Relaxed crystal structures

Sr2NiRh2 (Cmce), relaxed in r2SCAN:
{"group": "Cmce", "cell": {"a": 5.304, "b": 10.501, "c": 7.853}, "sites": [["Sr", "8f", 0, 0.157, 0.4066], ["Ni", "4a", 0, 0, 0], ["Rh", "8e", 0.25, 0.419, 0.25]]}

Sr2NiRh2 (Cmce), relaxed in PBEsol:
{"group": "Cmce", "cell": {"a": 5.242, "b": 10.355, "c": 7.773}, "sites": [["Sr", "8f", 0, 0.1575, 0.4046], ["Ni", "4a", 0, 0, 0], ["Rh", "8e", 0.25, 0.4175, 0.25]]}

Sc6MgNi2 (Immm), relaxed in r2SCAN:
{"group": "Immm", "cell": {"a": 8.807, "b": 8.989, "c": 9.4}, "sites": [["Sc", "8l", 0, 0.2101, 0.2336], ["Sc", "8m", 0.3005, 0, 0.3207], ["Sc", "8n", 0.2891, 0.1862, 0], ["Mg", "2a", 0, 0, 0], ["Mg", "2c", 0.5, 0.5, 0], ["Ni", "4g", 0, 0.3521, 0], ["Ni", "4j", 0.5, 0, 0.1248]]}

Y2Ni2Ga7Ge (I4mm), relaxed in r2SCAN:
{"group": "I4mm", "cell": {"a": 4.165, "c": 23.908}, "sites": [["Y", "2a", 0, 0, 0], ["Y", "2a", 0, 0, 0.2977], ["Ni", "2a", 0, 0, 0.1426], ["Ni", "2a", 0, 0, 0.8623], ["Ga", "2a", 0, 0, 0.767], ["Ga", "4b", 0, 0.5, 0.0905], ["Ga", "4b", 0, 0.5, 0.1989], ["Ga", "4b", 0, 0.5, 0.4034], ["Ge", "2a", 0, 0, 0.4988]]}

Y2Ni2Ga7Ge (Amm2), relaxed in r2SCAN:
{"group": "Amm2", "cell": {"a": 6.567, "b": 4.085, "c": 15.107}, "sites": [["Y", "2a", 0, 0, 0.119], ["Y", "2b", 0.5, 0, 0.8847], ["Ni", "2a", 0, 0, 0.7821], ["Ni", "2b", 0.5, 0, 0.2271], ["Ge", "2a", 0, 0, 0.9327], ["Ga", "2b", 0.5, 0, 0.0746], ["Ga", "4c", 0.26, 0, 0.5031], ["Ga", "4c", 0.1992, 0, 0.3152], ["Ga", "4c", 0.3017, 0, 0.6897]]}
